Relaxed point defects in Lu2O2S (P-3m1)

Each is one defect in a periodic cell, named by the atoms that it adds and removes. Nearby atoms may have rearranged, and its site needn't be the most stable one. Unless it was free, the lattice is the bulk crystal's, which may come from another functional.

S in place of one Lu atom (Lu23O24S13, charge -1), loosely relaxed in r2SCAN:
60
Lattice="7.3998 0 -6.4775 -3.6999 6.4084 -6.4775 3.6999 6.4084 6.4775" pbc="T T T"
O 3.781 8.634 -8.995
O 1.861 5.303 -8.867
O 5.539 5.29 -8.863
Lu 1.794 7.466 -8.398
Lu 3.701 4.238 -8.299
Lu 5.622 7.423 -8.315
S 5.493 3.223 -6.509
S 0.004 6.422 -6.518
S 7.404 6.387 -6.466
S 3.675 6.456 -6.541
S 5.536 9.594 -6.505
Lu 3.708 2.152 -4.658
Lu -1.883 5.317 -4.674
Lu 5.469 5.333 -4.717
Lu 1.798 5.36 -4.667
Lu 7.397 8.519 -4.655
Lu 3.681 8.559 -4.683
Lu 5.578 11.78 -4.66
Lu -0.052 8.572 -4.64
S 8.027 2.693 -4.14
O -0.014 4.263 -4.091
O 3.655 4.32 -4.1
O 1.829 7.499 -4.107
O 5.518 7.471 -4.116
O 7.397 10.639 -4.085
O 3.712 10.681 -4.106
O 5.326 0.958 -4.025
O 7.298 4.258 -4.048
O -1.69 7.32 -4.014
O -0.01 2.138 -2.409
O 3.652 2.196 -2.388
O 9.209 5.339 -2.414
O 1.816 5.369 -2.417
O 5.541 5.362 -2.431
O 3.687 8.547 -2.43
O 7.383 8.508 -2.423
O 0.022 8.573 -2.382
O 1.876 11.756 -2.408
Lu 5.531 7.488 -1.859
Lu 1.827 1.077 -1.805
Lu -0.019 4.25 -1.815
Lu 3.672 4.301 -1.841
Lu 1.845 7.492 -1.849
Lu 9.264 7.488 -1.795
Lu -0.001 10.715 -1.818
Lu 3.707 10.682 -1.845
Lu 7.374 4.367 -1.724
S 5.557 3.208 -0.047
S 1.874 3.254 -0.044
S 3.697 6.418 -0.011
S 7.372 6.426 -0.023
S 1.85 9.588 -0.013
S 5.517 9.61 -0.014
S -0.007 12.775 -0.044
Lu 1.884 5.315 1.831
Lu 5.577 5.362 1.832
Lu 3.7 8.544 1.822
O 3.744 4.319 2.394
O 1.86 7.459 2.396
O 5.541 7.481 2.398

S in place of one Lu atom (Lu23O24S13, charge -5), loosely relaxed in r2SCAN:
60
Lattice="7.3998 0 -6.4775 -3.6999 6.4084 -6.4775 3.6999 6.4084 6.4775" pbc="T T T"
O 1.859 5.212 -8.894
O 5.386 5.226 -8.857
Lu 5.536 7.547 -8.498
Lu 1.739 7.391 -8.366
O 3.474 8.418 -8.431
Lu 3.652 4.175 -8.28
S -0.027 6.374 -6.571
S 5.517 3.207 -6.454
S 3.598 6.33 -6.457
S 5.567 9.608 -6.521
S -3.639 6.411 -6.415
Lu 3.649 8.573 -4.762
Lu 3.701 2.124 -4.679
Lu -1.856 5.246 -4.654
Lu 1.717 5.404 -4.662
Lu 5.408 5.378 -4.696
Lu 7.365 8.429 -4.667
Lu 5.584 11.715 -4.689
Lu -0.057 8.635 -4.646
O -0.027 4.156 -4.094
O 3.548 4.254 -4.119
O 1.888 7.524 -4.132
O 5.437 7.514 -4.138
O 7.372 10.548 -4.094
O 3.702 10.673 -4.125
O 5.25 0.86 -4.042
S 8.647 2.845 -3.882
O 7.3 5.344 -3.9
O -0.853 6.852 -3.834
O 1.764 5.394 -2.462
O -0.035 2.117 -2.4
O 3.646 2.162 -2.428
O 5.346 5.323 -2.409
O 7.351 8.457 -2.417
O 3.683 8.554 -2.447
O 0.159 8.712 -2.369
O 1.918 11.787 -2.414
O 9.364 5.433 -2.33
Lu 7.424 4.216 -2.026
Lu 3.588 4.26 -1.882
Lu 5.495 7.409 -1.89
Lu 1.817 7.501 -1.897
Lu 3.697 10.659 -1.867
Lu 1.824 1.104 -1.809
Lu -0.073 4.296 -1.846
Lu 9.243 7.475 -1.806
Lu 0.026 10.76 -1.835
S 1.847 3.286 -0.23
S -0.075 6.46 -0.151
S 7.366 6.371 -0.086
S 5.458 3.271 0.013
S 3.66 6.436 -0.038
S 1.872 9.584 -0.004
S 5.484 9.559 -0.027
Lu 1.843 5.284 1.813
Lu 5.592 5.371 1.791
Lu 3.682 8.491 1.811
O 3.813 4.426 2.395
O 1.859 7.506 2.386
O 5.531 7.487 2.381

S in place of one Lu atom (Lu23O24S13, charge -2, atomic moments summing to 0.8 μB), loosely relaxed in r2SCAN:
60
Lattice="7.3998 0 -6.4775 -3.6999 6.4084 -6.4775 3.6999 6.4084 6.4775" pbc="T T T"
O 1.874 5.268 -8.857
O 5.522 5.326 -8.872
O 3.61 8.502 -8.566
Lu 1.785 7.445 -8.359
Lu 3.713 4.235 -8.296
Lu 5.522 7.49 -8.348
S 5.503 3.209 -6.517
S -0.009 6.412 -6.507
S 3.667 6.386 -6.46
S 7.388 6.408 -6.494
S 5.566 9.608 -6.476
Lu 3.719 2.137 -4.659
Lu -1.879 5.339 -4.674
Lu 5.477 5.326 -4.723
Lu 1.806 5.366 -4.672
Lu 7.399 8.519 -4.661
Lu -0.045 8.613 -4.651
Lu 3.679 8.551 -4.687
Lu 5.58 11.765 -4.653
S 8.161 2.772 -4.268
O -0.021 4.265 -4.091
O 3.656 4.299 -4.101
O 7.333 4.322 -4.099
O -1.682 7.353 -4.055
O 1.817 7.511 -4.105
O 5.526 7.467 -4.112
O 7.416 10.637 -4.083
O 3.716 10.674 -4.097
O 5.3 0.922 -4.013
O -0.02 2.14 -2.415
O 3.66 2.198 -2.397
O 5.556 5.34 -2.446
O 9.218 5.335 -2.415
O 1.817 5.385 -2.437
O 3.687 8.536 -2.431
O 7.383 8.503 -2.422
O 0.008 8.598 -2.393
O 1.889 11.761 -2.408
Lu 3.689 4.305 -1.868
Lu 1.823 7.5 -1.856
Lu 5.538 7.462 -1.862
Lu 1.834 1.092 -1.816
Lu 7.38 4.24 -1.784
Lu -0.027 4.27 -1.826
Lu 9.257 7.469 -1.798
Lu -0.003 10.726 -1.826
Lu 3.714 10.673 -1.844
S 1.923 3.292 -0.158
S 5.513 3.249 0.021
S 3.694 6.432 -0.024
S 7.376 6.396 -0.04
S 1.855 9.595 -0.016
S 5.519 9.592 -0.011
S -0.002 12.783 -0.045
Lu 1.89 5.32 1.813
Lu 5.589 5.367 1.824
Lu 3.694 8.545 1.819
O 3.754 4.355 2.395
O 1.857 7.46 2.392
O 5.537 7.492 2.394

S in place of one Lu atom (Lu23O24S13, charge -4, atomic moments summing to 0.8 μB), loosely relaxed in r2SCAN:
60
Lattice="7.3998 0 -6.4775 -3.6999 6.4084 -6.4775 3.6999 6.4084 6.4775" pbc="T T T"
O 1.865 5.237 -8.888
O 5.392 5.22 -8.852
O 3.585 8.483 -8.576
Lu 5.59 7.493 -8.49
Lu 1.783 7.422 -8.385
Lu 3.649 4.166 -8.283
S -0.011 6.377 -6.581
S 5.509 3.203 -6.459
S 3.61 6.37 -6.486
S 5.562 9.597 -6.517
S -3.639 6.394 -6.421
Lu 3.698 2.126 -4.671
Lu -1.858 5.221 -4.656
Lu 5.409 5.375 -4.701
Lu 7.368 8.413 -4.651
Lu 3.659 8.572 -4.74
Lu 5.583 11.719 -4.679
Lu 1.717 5.393 -4.649
Lu -0.04 8.598 -4.645
S 8.407 2.687 -4.097
O -0.026 4.147 -4.088
O 3.554 4.264 -4.113
O 1.884 7.519 -4.12
O 5.435 7.503 -4.126
O 7.368 10.537 -4.089
O 3.702 10.673 -4.118
O 5.267 0.881 -4.038
O 7.305 5.374 -3.881
O -0.822 6.819 -3.828
O -0.015 2.109 -2.384
O 3.644 2.162 -2.41
O 5.354 5.303 -2.394
O 1.763 5.369 -2.434
O 7.36 8.443 -2.408
O 3.677 8.543 -2.433
O 0.096 8.694 -2.371
O 1.911 11.768 -2.412
O 9.359 5.376 -2.337
Lu 7.406 4.285 -2.009
Lu 3.594 4.258 -1.864
Lu 5.496 7.409 -1.882
Lu 1.804 7.495 -1.893
Lu 3.71 10.654 -1.862
Lu 1.832 1.075 -1.806
Lu -0.085 4.277 -1.838
Lu 9.253 7.457 -1.801
Lu 0.044 10.747 -1.804
S 1.863 3.27 -0.132
S -0.066 6.438 -0.14
S 7.365 6.359 -0.078
S 5.491 3.236 -0.01
S 3.655 6.418 -0.026
S 1.872 9.563 -0.004
S 5.49 9.555 -0.019
Lu 1.845 5.298 1.841
Lu 5.572 5.344 1.8
Lu 3.698 8.484 1.82
O 3.78 4.365 2.403
O 1.879 7.487 2.398
O 5.539 7.462 2.387

Lu in place of one O atom (Lu25O23S12, charge +1, atomic moments summing to 1.3 μB), loosely relaxed in r2SCAN:
60
Lattice="7.3998 0 -6.4775 -3.6999 6.4084 -6.4775 3.6999 6.4084 6.4775" pbc="T T T"
O 1.821 5.236 -8.916
O 5.576 5.22 -8.925
Lu 1.532 7.312 -8.49
Lu 5.844 7.29 -8.481
Lu 3.703 4.249 -8.345
Lu 3.688 8.539 -7.156
S 7.393 0.011 -6.458
S 1.844 3.22 -6.474
S 5.562 3.204 -6.456
S 3.69 6.23 -6.459
S -0.015 6.404 -6.468
S 5.703 9.687 -6.478
Lu 3.654 2.172 -4.697
Lu -1.857 5.285 -4.695
Lu 5.53 5.348 -4.664
Lu 0.017 8.56 -4.663
Lu 5.552 11.723 -4.67
Lu 7.397 2.137 -4.587
Lu 1.821 5.331 -4.625
Lu 7.422 8.524 -4.629
Lu 3.698 8.543 -4.351
O 5.496 1.048 -4.123
O 0.01 4.252 -4.091
O 3.683 4.29 -4.098
O 7.414 4.322 -4.117
O -1.812 7.441 -4.117
O 1.876 7.464 -4.053
O 5.547 7.508 -4.055
O 3.677 10.66 -4.057
O 7.394 10.656 -4.102
O 0 2.138 -2.408
O 3.579 2.179 -2.449
O 1.831 5.335 -2.385
O 5.478 5.42 -2.435
O 9.344 5.426 -2.447
O 7.413 8.534 -2.387
O 0.102 8.573 -2.434
O 1.857 11.769 -2.39
O 3.701 8.543 -2.269
Lu 7.417 4.624 -2.005
Lu 3.678 4.284 -1.865
Lu 0.027 10.7 -1.861
Lu 1.798 1.075 -1.817
Lu 0.021 4.225 -1.818
Lu 1.857 7.441 -1.762
Lu 5.577 7.502 -1.762
Lu 9.28 7.521 -1.819
Lu 3.665 10.692 -1.761
S 1.842 3.192 0.023
S 5.399 3.304 0.017
S 0.013 6.396 0.009
S 3.714 6.408 0.003
S 7.402 6.425 0.006
S 1.84 9.602 0.002
Lu 1.905 5.363 1.783
Lu 3.7 8.544 1.808
Lu 5.555 5.371 1.85
O 3.724 4.28 2.38
O 1.862 7.497 2.386
O 5.527 7.477 2.386

Lu in place of one O atom (Lu25O23S12, charge +3), loosely relaxed in r2SCAN:
60
Lattice="7.3998 0 -6.4775 -3.6999 6.4084 -6.4775 3.6999 6.4084 6.4775" pbc="T T T"
O 1.812 5.32 -8.906
O 5.545 5.284 -8.948
Lu 1.661 7.406 -8.451
Lu 5.705 7.35 -8.454
Lu 3.686 4.198 -8.385
Lu 3.705 8.545 -6.652
S 3.698 6.171 -6.589
S 5.76 9.736 -6.585
S 1.878 3.228 -6.464
S 5.545 3.205 -6.522
S 7.353 6.384 -6.472
S 0 6.458 -6.474
Lu 7.399 2.138 -4.858
Lu 3.689 2.181 -4.703
Lu -1.882 5.309 -4.704
Lu 5.55 5.327 -4.658
Lu -0.014 8.55 -4.659
Lu 5.561 11.757 -4.655
Lu 1.806 5.344 -4.644
Lu 7.417 8.507 -4.643
O 5.607 1.108 -4.095
O 7.404 4.204 -4.097
O -0.011 4.273 -4.124
O 3.688 4.323 -4.113
O -1.911 7.509 -4.098
O 1.882 7.503 -4.061
O 5.506 7.495 -4.065
O 3.705 10.633 -4.062
O 7.364 10.647 -4.114
Lu 3.695 8.543 -4.011
O 3.651 2.172 -2.47
O 9.302 5.365 -2.472
O -0.001 2.137 -2.445
O 1.793 5.369 -2.41
O 5.551 5.385 -2.431
O 0.035 8.524 -2.431
O 7.402 8.484 -2.41
O 1.903 11.783 -2.41
Lu 7.432 4.472 -1.976
O 3.7 8.542 -2.033
Lu 1.825 1.099 -1.868
Lu -0.014 4.235 -1.869
Lu 3.64 4.323 -1.907
Lu 9.288 7.484 -1.869
Lu 0.072 10.708 -1.909
Lu 1.787 7.433 -1.678
Lu 5.617 7.446 -1.679
Lu 3.692 10.755 -1.679
S 5.344 3.32 -0.114
S 1.85 3.21 -0.045
S 3.706 6.37 0.012
S 7.443 6.38 0.006
S 1.814 9.627 0.013
Lu 1.896 5.329 1.773
Lu 5.574 5.375 1.834
Lu 3.7 8.543 1.785
O 3.75 4.256 2.363
O 1.854 7.466 2.354
O 5.557 7.484 2.355
S 3.702 6.405 6.434

Lu in place of one O atom (Lu25O23S12, charge +5), loosely relaxed in r2SCAN:
60
Lattice="7.3998 0 -6.4775 -3.6999 6.4084 -6.4775 3.6999 6.4084 6.4775" pbc="T T T"
O 5.202 7.681 -10.203
Lu 3.693 8.559 -8.973
O 5.602 5.243 -8.86
O 1.679 5.332 -8.829
Lu 3.631 4.29 -8.299
Lu 5.998 7.147 -7.974
Lu 1.337 7.251 -7.966
S 3.668 6.57 -6.761
S 5.428 9.505 -6.761
S 1.855 3.264 -6.452
S 5.479 3.305 -6.483
S 7.348 12.704 -6.483
S -0.252 6.365 -6.303
Lu 7.402 2.138 -5.327
Lu 3.696 8.546 -4.696
Lu 3.67 2.245 -4.573
Lu -1.933 5.26 -4.569
Lu 1.834 5.34 -4.633
Lu 7.408 8.526 -4.63
Lu 5.643 5.317 -4.522
Lu -0.068 8.48 -4.516
Lu 5.525 11.838 -4.523
O 1.857 7.484 -4.155
O 5.534 7.484 -4.153
O 3.7 10.666 -4.154
O 0.001 4.268 -4.088
O 3.763 4.372 -4.069
O 7.28 10.68 -4.069
O 5.899 1.272 -3.726
O 7.403 3.879 -3.733
O -0.001 2.139 -2.392
O 3.587 2.135 -2.385
O 1.874 5.332 -2.407
O 9.308 5.437 -2.379
O 3.696 8.543 -2.437
O 7.393 8.567 -2.404
O 1.833 11.733 -2.407
O 5.626 5.496 -2.35
O 0.095 8.405 -2.347
Lu 1.759 1.03 -1.878
Lu 0.077 4.217 -1.878
Lu 9.26 7.576 -1.877
Lu 3.752 4.32 -1.826
Lu 1.966 7.429 -1.821
Lu 5.527 7.603 -1.824
Lu 0.018 10.612 -1.824
Lu 3.602 10.598 -1.823
Lu 7.461 4.835 -1.487
S 5.707 3.148 -0.297
S 1.978 3.215 -0.008
S 3.745 6.37 0.026
S 1.795 9.588 0.026
S 0.168 6.214 0.176
S 7.489 6.647 0.177
Lu 5.56 5.353 1.846
Lu 3.701 8.545 1.785
Lu 1.954 5.306 1.909
O 3.757 4.17 2.409
O 1.856 7.477 2.392
O 5.543 7.475 2.39

Lu in place of one O atom (Lu25O23S12, charge -1), loosely relaxed in r2SCAN:
60
Lattice="7.3998 0 -6.4775 -3.6999 6.4084 -6.4775 3.6999 6.4084 6.4775" pbc="T T T"
S 3.686 6.409 -12.913
O 1.797 5.196 -8.92
O 5.62 5.202 -8.914
Lu 1.544 7.303 -8.531
Lu 5.842 7.311 -8.516
Lu 3.715 4.331 -8.335
Lu 3.679 8.532 -7.401
S 1.831 3.219 -6.474
S 0 6.387 -6.482
S 5.563 3.213 -6.429
S 3.687 6.282 -6.403
S 5.654 9.649 -6.426
Lu 3.646 2.165 -4.693
Lu -1.849 5.285 -4.687
Lu 5.515 5.347 -4.662
Lu 0.028 8.577 -4.665
Lu 5.559 11.703 -4.672
Lu 1.835 5.328 -4.62
Lu 7.416 8.536 -4.621
Lu 3.698 8.544 -4.462
Lu 7.394 2.136 -4.35
O 5.405 0.993 -4.155
O 0.028 4.244 -4.079
O 3.674 4.271 -4.098
O 7.418 4.422 -4.142
O -1.722 7.393 -4.144
O 1.875 7.448 -4.059
O 5.562 7.518 -4.06
O 3.661 10.67 -4.064
O 7.415 10.657 -4.102
O -0.001 2.141 -2.387
O 3.539 2.146 -2.441
O 1.873 5.315 -2.374
O 5.458 5.457 -2.437
O 9.342 5.471 -2.436
O 0.144 8.577 -2.436
O 7.413 8.581 -2.374
O 1.821 11.746 -2.38
O 3.7 8.543 -2.331
Lu 7.411 4.61 -2.038
Lu 3.743 4.23 -1.857
Lu 1.782 1.051 -1.788
Lu 0.051 4.231 -1.789
Lu 1.878 7.431 -1.788
Lu 5.577 7.525 -1.788
Lu 9.263 7.545 -1.791
Lu -0.04 10.676 -1.845
Lu 3.645 10.674 -1.786
S 1.851 3.188 0.045
S 0.022 6.418 -0.002
S 3.718 6.418 0.002
S 7.38 6.424 -0.005
S 1.843 9.595 0.001
S 5.451 3.287 0.07
Lu 1.902 5.373 1.789
Lu 3.701 8.547 1.823
Lu 5.545 5.361 1.854
O 3.712 4.298 2.378
O 1.862 7.519 2.399
O 5.506 7.467 2.398

Lu in place of one O atom (Lu25O23S12, charge -3, atomic moments summing to 1.4 μB), loosely relaxed in r2SCAN:
60
Lattice="7.3998 0 -6.4775 -3.6999 6.4084 -6.4775 3.6999 6.4084 6.4775" pbc="T T T"
S 3.679 6.402 -12.916
O 1.819 5.128 -8.905
O 5.61 5.134 -8.903
Lu 1.466 7.249 -8.499
Lu 5.956 7.254 -8.534
Lu 3.72 4.33 -8.317
Lu 3.728 8.46 -7.544
S 1.824 3.207 -6.458
S 5.57 3.219 -6.428
S 3.656 6.268 -6.392
S -0.024 6.365 -6.445
S 5.609 9.668 -6.378
Lu 3.657 2.151 -4.657
Lu -1.836 5.293 -4.659
Lu 5.506 5.359 -4.677
Lu 0.029 8.572 -4.658
Lu 1.843 5.327 -4.609
Lu 7.409 8.555 -4.635
Lu 5.554 11.724 -4.638
Lu 3.697 8.569 -4.518
Lu 7.402 2.132 -4.327
O 5.426 1.015 -4.166
O -1.736 7.402 -4.185
O 0.048 4.22 -4.081
O 3.7 4.269 -4.099
O 7.397 4.469 -4.149
O 1.903 7.445 -4.081
O 5.558 7.528 -4.073
O 3.644 10.68 -4.07
O 7.418 10.66 -4.096
O 0.013 2.142 -2.382
O 3.51 2.202 -2.422
O 1.958 5.282 -2.371
O 5.472 5.494 -2.437
O 9.302 5.513 -2.434
O 0.198 8.643 -2.441
O 3.688 8.563 -2.352
O 7.406 8.572 -2.38
O 1.733 11.711 -2.374
Lu 7.388 4.585 -2.029
Lu 1.811 1.017 -1.801
Lu 3.8 4.227 -1.828
Lu 0.089 4.264 -1.809
Lu 1.858 7.411 -1.831
Lu 5.553 7.561 -1.798
Lu 9.272 7.57 -1.781
Lu -0.12 10.67 -1.837
Lu 3.612 10.719 -1.813
S 0.043 6.424 0.018
S 3.718 6.424 0.002
S 7.366 6.437 -0.004
S 1.844 9.599 0.011
S 1.86 3.199 0.052
S 5.512 3.247 0.095
Lu 1.885 5.376 1.795
Lu 3.698 8.544 1.825
Lu 5.535 5.355 1.863
O 3.683 4.313 2.366
O 1.857 7.536 2.401
O 5.491 7.466 2.398

Lu in place of one O atom (Lu25O23S12, charge +2, atomic moments summing to 0.7 μB), loosely relaxed in r2SCAN:
60
Lattice="7.3998 0 -6.4775 -3.6999 6.4084 -6.4775 3.6999 6.4084 6.4775" pbc="T T T"
O 5.563 5.219 -8.938
O 1.807 5.293 -8.906
Lu 5.787 7.258 -8.469
Lu 3.687 4.231 -8.352
Lu 1.631 7.362 -8.448
Lu 3.742 8.593 -7.013
S 1.857 3.222 -6.474
S 5.55 3.206 -6.478
S 3.674 6.234 -6.486
S -0.005 6.423 -6.474
S 7.386 6.385 -6.468
S 5.761 9.728 -6.516
Lu 7.403 2.141 -4.71
Lu 3.673 2.171 -4.691
Lu -1.87 5.283 -4.71
Lu 5.525 5.347 -4.667
Lu -0.004 8.543 -4.65
Lu 5.552 11.752 -4.657
Lu 1.812 5.328 -4.626
Lu 7.421 8.516 -4.629
Lu 3.674 8.53 -4.254
O 5.556 1.084 -4.096
O -0.002 4.254 -4.103
O 3.681 4.29 -4.096
O 7.404 4.282 -4.11
O -1.86 7.453 -4.105
O 5.527 7.511 -4.055
O 3.694 10.646 -4.057
O 7.371 10.656 -4.1
O 1.852 7.464 -4.03
O 9.344 5.403 -2.461
O 0.007 2.13 -2.423
O 3.633 2.154 -2.443
O 1.814 5.335 -2.387
O 5.479 5.416 -2.437
O 7.409 8.519 -2.394
O 0.051 8.552 -2.423
O 1.884 11.777 -2.405
O 3.686 8.542 -2.206
Lu 7.403 4.638 -2.003
Lu 3.657 4.293 -1.875
Lu 0.058 10.706 -1.896
Lu 1.819 1.08 -1.834
Lu 0.011 4.214 -1.834
Lu 9.287 7.507 -1.839
Lu 1.821 7.437 -1.732
Lu 5.577 7.498 -1.741
Lu 3.676 10.708 -1.738
S -0.001 0.006 -0.005
S 1.85 3.195 0.001
S 5.378 3.277 -0.016
S 3.712 6.39 0.004
S 7.418 6.424 0.012
S 1.831 9.608 0.001
Lu 1.903 5.352 1.777
Lu 5.569 5.373 1.837
Lu 3.703 8.541 1.795
O 3.739 4.267 2.367
O 1.859 7.485 2.373
O 5.545 7.48 2.376

Lu in place of one O atom (Lu25O23S12, charge +4, atomic moments summing to 0.7 μB), loosely relaxed in r2SCAN:
60
Lattice="7.3998 0 -6.4775 -3.6999 6.4084 -6.4775 3.6999 6.4084 6.4775" pbc="T T T"
O 5.211 7.67 -10.2
O 5.613 5.245 -8.859
Lu 3.763 8.518 -8.862
O 1.685 5.312 -8.847
Lu 3.635 4.305 -8.306
Lu 1.371 7.257 -8.051
Lu 6.015 7.148 -7.96
S 3.673 6.562 -6.744
S 5.436 9.509 -6.735
S 1.85 3.257 -6.458
S 5.474 3.306 -6.504
S 7.357 12.736 -6.476
S -0.221 6.372 -6.314
Lu 7.35 2.164 -5.234
Lu 3.708 8.542 -4.701
Lu 3.678 2.232 -4.576
Lu -1.92 5.281 -4.571
Lu 1.832 5.336 -4.642
Lu 7.412 8.534 -4.629
Lu 5.627 5.313 -4.531
Lu -0.057 8.483 -4.533
Lu 5.528 11.839 -4.545
O 0.004 4.261 -4.088
O 3.749 4.364 -4.075
O 1.87 7.477 -4.146
O 5.546 7.487 -4.14
O 3.701 10.663 -4.149
O 7.299 10.689 -4.074
O 5.84 1.307 -3.763
O 7.362 3.906 -3.77
O 0.001 2.136 -2.402
O 3.569 2.15 -2.386
O 1.869 5.333 -2.406
O 9.322 5.446 -2.385
O 5.588 5.489 -2.356
O 3.704 8.542 -2.435
O 7.395 8.576 -2.405
O 1.833 11.728 -2.405
O 0.105 8.414 -2.349
Lu 1.759 1.028 -1.866
Lu 0.078 4.211 -1.874
Lu 9.262 7.575 -1.869
Lu 3.741 4.312 -1.821
Lu 1.97 7.431 -1.828
Lu 5.536 7.594 -1.818
Lu 0.009 10.615 -1.818
Lu 3.605 10.6 -1.824
Lu 7.459 4.797 -1.575
S 5.673 3.159 -0.238
S 1.942 3.203 0.004
S 3.739 6.378 0.027
S 1.803 9.591 0.026
S 0.175 6.214 0.183
S 7.483 6.621 0.164
Lu 5.561 5.348 1.837
Lu 3.701 8.539 1.788
Lu 1.948 5.296 1.913
O 3.752 4.174 2.416
O 1.853 7.48 2.392
O 5.541 7.47 2.39

Lu in place of one O atom (Lu25O23S12, charge -2, atomic moments summing to 0.7 μB), loosely relaxed in r2SCAN:
60
Lattice="7.3998 0 -6.4775 -3.6999 6.4084 -6.4775 3.6999 6.4084 6.4775" pbc="T T T"
S 3.677 6.409 -12.917
O 5.578 5.147 -8.902
O 1.762 5.198 -8.913
Lu 1.582 7.312 -8.518
Lu 5.925 7.269 -8.511
Lu 3.686 4.338 -8.326
Lu 3.725 8.503 -7.461
S -0.005 6.384 -6.479
S 5.567 3.21 -6.422
S 3.673 6.279 -6.392
S 5.646 9.658 -6.415
Lu 3.651 2.162 -4.692
Lu -1.842 5.3 -4.657
Lu 5.513 5.346 -4.672
Lu 5.549 11.703 -4.672
Lu 1.838 5.33 -4.607
Lu 7.409 8.546 -4.629
Lu 0.023 8.567 -4.643
Lu 3.692 8.555 -4.49
Lu 7.399 2.13 -4.327
O 5.383 0.976 -4.157
O -1.76 7.416 -4.17
O 0.036 4.23 -4.087
O 3.689 4.257 -4.102
O 7.418 4.445 -4.149
O 1.892 7.446 -4.074
O 5.555 7.521 -4.069
O 3.65 10.679 -4.064
O 7.398 10.663 -4.098
O 3.543 2.121 -2.438
O -0.002 2.155 -2.385
O 1.952 5.27 -2.375
O 5.47 5.465 -2.44
O 9.319 5.499 -2.434
O 0.177 8.646 -2.431
O 7.398 8.58 -2.376
O 1.814 11.759 -2.377
O 3.684 8.543 -2.343
Lu 7.414 4.574 -2.039
Lu 1.774 1.064 -1.782
Lu 3.794 4.197 -1.845
Lu 0.067 4.282 -1.813
Lu 1.841 7.396 -1.823
Lu 5.555 7.53 -1.797
Lu 9.261 7.572 -1.788
Lu -0.062 10.697 -1.839
Lu 3.622 10.662 -1.785
S 1.869 3.2 0.038
S 0.038 6.418 0.024
S 3.72 6.419 -0.001
S 7.369 6.425 -0.017
S 1.839 9.601 0.012
S 5.519 9.622 0.005
S 5.494 3.251 0.104
Lu 1.899 5.377 1.788
Lu 3.694 8.545 1.823
Lu 5.534 5.36 1.85
O 3.704 4.315 2.38
O 1.856 7.531 2.4
O 5.502 7.47 2.4

Lu in place of one O atom (Lu25O23S12, charge -4, atomic moments summing to 2.1 μB), relaxed in r2SCAN:
60
Lattice="7.3998 0 -6.4775 -3.6999 6.4084 -6.4775 3.6999 6.4084 6.4775" pbc="T T T"
S 3.682 6.407 -12.912
O 1.813 5.124 -8.909
O 5.618 5.141 -8.899
Lu 1.472 7.247 -8.512
Lu 5.941 7.265 -8.517
Lu 3.721 4.385 -8.295
Lu 3.703 8.547 -7.625
S 1.826 3.205 -6.459
S -0.019 6.356 -6.452
S 5.562 3.217 -6.426
S 3.686 6.334 -6.372
S 5.625 9.647 -6.375
Lu 3.656 2.141 -4.656
Lu -1.834 5.298 -4.655
Lu 5.512 5.353 -4.651
Lu 0.029 8.568 -4.651
Lu 1.854 5.325 -4.617
Lu 7.408 8.557 -4.615
Lu 5.557 11.712 -4.647
Lu 3.7 8.544 -4.541
Lu 7.397 2.138 -4.327
O 5.42 1 -4.18
O 7.405 4.427 -4.176
O -1.721 7.395 -4.177
O 0.051 4.224 -4.077
O 3.683 4.249 -4.104
O 1.893 7.436 -4.077
O 5.562 7.534 -4.077
O 3.647 10.661 -4.078
O 7.427 10.679 -4.102
O 0 2.139 -2.379
O 3.492 2.174 -2.425
O 1.949 5.275 -2.374
O 5.374 5.483 -2.433
O 9.385 5.503 -2.428
O 3.7 8.544 -2.356
O 0.207 8.623 -2.433
O 7.406 8.667 -2.373
O 1.744 11.696 -2.375
Lu 7.389 4.718 -2.04
Lu 1.794 1.004 -1.803
Lu 3.784 4.196 -1.821
Lu 0.084 4.261 -1.803
Lu 1.874 7.4 -1.826
Lu 5.606 7.536 -1.825
Lu 9.218 7.558 -1.806
Lu -0.105 10.648 -1.827
Lu 3.621 10.697 -1.823
S 0.051 6.421 0.027
S 3.714 6.425 0.017
S 7.362 6.448 0.027
S 1.856 9.595 0.014
S 1.851 3.185 0.051
S 5.488 3.244 0.102
Lu 1.877 5.376 1.818
Lu 3.701 8.545 1.828
Lu 5.536 5.342 1.86
O 3.688 4.297 2.369
O 1.865 7.547 2.398
O 5.481 7.454 2.401

Lu in place of one S atom (Lu25O24S11, charge +1, atomic moments summing to 1.5 μB), relaxed in r2SCAN:
60
Lattice="7.3998 0 -6.4775 -3.6999 6.4084 -6.4775 3.6999 6.4084 6.4775" pbc="T T T"
O 3.718 8.539 -8.86
O 5.542 5.319 -8.843
O 1.819 5.352 -8.632
Lu 5.552 7.466 -8.302
Lu 3.713 4.293 -8.218
Lu 1.84 7.553 -8.189
S 5.562 3.194 -6.46
S -0.043 6.387 -6.456
S 5.529 9.537 -6.494
S 1.909 9.637 -6.486
Lu 6.783 11.821 -6.487
S 3.732 6.415 -6.443
Lu 0.011 8.467 -4.76
Lu 7.402 2.075 -4.652
Lu 7.37 8.578 -4.656
Lu 3.696 2.174 -4.588
Lu 1.876 5.326 -4.648
Lu 5.589 5.335 -4.627
Lu -1.805 5.394 -4.554
Lu 3.708 8.512 -4.624
O 7.295 10.798 -4.173
Lu 5.351 11.834 -4.231
O 0.022 4.281 -4.076
O 3.735 4.29 -4.051
O 7.463 4.287 -4.063
O 1.88 7.448 -4.103
O -1.83 7.493 -4.061
O 5.57 7.474 -4.055
O 3.645 10.612 -4.005
O 5.498 1.139 -3.936
O 0.01 2.182 -2.451
O 0.036 8.428 -2.493
O 1.904 11.74 -2.488
O 1.868 5.328 -2.395
O 5.603 5.346 -2.368
O 3.707 8.517 -2.355
O 7.394 8.624 -2.425
O 3.653 2.153 -2.339
O 9.407 5.333 -2.321
Lu 0.158 10.52 -2.224
Lu 7.453 4.259 -1.852
Lu 9.28 7.583 -1.933
Lu 1.785 1.038 -1.812
Lu 0.026 4.273 -1.81
Lu 3.715 4.273 -1.803
Lu 1.87 7.426 -1.841
Lu 5.578 7.479 -1.824
Lu 3.656 10.635 -1.727
S 1.83 3.194 -0.006
S 0.014 6.426 0.002
S 3.732 6.438 -0.017
S 7.623 6.384 0.029
S 5.563 9.583 0.028
S 1.714 9.743 -0.02
Lu 5.598 5.372 1.742
Lu 1.855 5.349 1.765
Lu 3.717 8.563 1.805
O 3.735 4.246 2.176
O 1.838 7.494 2.345
O 5.552 7.478 2.376
